Relaxed structures: I4/mmm In(101) on Cmcm LaRh(010)

5 cells of In(101) on 3 of LaRh(010), with [13-1] along [10-1]; the film is strained by +3.4% and −1.1% in the plane and −1.7% along its normal. The learned potential PET-MAD placed the film on the substrate, for up to three pairs of terminations. DFT then relaxed up to 6 Å on each side of the interface, with the rest of the substrate held and the rest of the film rigid, and the same atoms of each slab alone.

The interface (In25La12Rh12), relaxed in r2SCAN+rVV10:
49
Lattice="3.966 4.0978 0 -7.9319 4.0978 0 0 0 35.84" pbc="T T F"
La -1.988 1.028 6.882
La -5.954 5.126 6.882
La -1.988 5.126 6.882
Rh -3.978 3.072 7.455
Rh -0.012 3.072 7.455
Rh -3.978 7.17 7.455
Rh 0 1.025 9.46
Rh -3.966 5.122 9.46
Rh -0.001 5.122 9.46
La -5.954 3.076 9.984
La -1.988 3.076 9.984
La 1.978 3.076 9.984
La -0.002 1.034 12.51
La -3.981 5.126 12.513
La -0.005 5.125 12.486
Rh -5.965 3.088 13.121
Rh -1.989 3.077 13.092
Rh 1.982 3.073 13.132
Rh -1.974 1.065 15.114
Rh -2.025 5.096 15.104
Rh -5.962 5.137 15.175
La -4.012 3.036 15.666
La 0.001 3.129 15.684
La -3.973 7.188 15.69
In -1.829 1.014 17.812
In -2.172 5.095 17.812
In -5.964 5.167 17.891
In -3.925 2.76 19.09
In -0.132 3.378 19.206
In -3.877 7.176 19.269
In -1.629 1.031 20.958
In 1.762 1.951 20.989
In -2.342 4.266 21.212
In -5.651 3.166 21.404
In -1.804 2.24 23.782
In 1.369 3.059 23.782
In -7.356 3.879 23.782
In -4.183 4.699 23.782
In -1.01 5.518 23.782
In -3.663 2.81 26.363
In -0.491 3.63 26.363
In 2.682 4.449 26.363
In -6.043 5.269 26.363
In -2.87 6.088 26.363
In 0.032 1.758 29.044
In -5.52 3.397 29.044
In -2.347 4.217 29.044
In 0.826 5.036 29.044
In -4.727 6.675 29.044

The strained slab of I4/mmm In(101) alone (In25), relaxed in r2SCAN+rVV10:
25
Lattice="3.966 4.0978 0 -7.9319 4.0978 0 0 0 24" pbc="T T F"
In -3.634 2.501 6.631
In -0.461 3.321 6.631
In 2.713 4.142 6.629
In -6.011 4.962 6.628
In -2.839 5.779 6.631
In 0.062 1.575 9.321
In -5.49 3.217 9.321
In -2.317 4.035 9.323
In 0.856 4.854 9.322
In -4.697 6.494 9.321
In -1.806 2.26 11.989
In 1.367 3.08 11.989
In -7.358 3.899 11.989
In -4.186 4.719 11.989
In -1.013 5.538 11.989
In -3.666 2.83 14.57
In -0.493 3.65 14.57
In 2.68 4.469 14.57
In -6.045 5.289 14.57
In -2.872 6.108 14.57
In 0.03 1.778 17.251
In -5.522 3.417 17.251
In -2.35 4.237 17.251
In 0.823 5.056 17.251
In -4.729 6.695 17.251
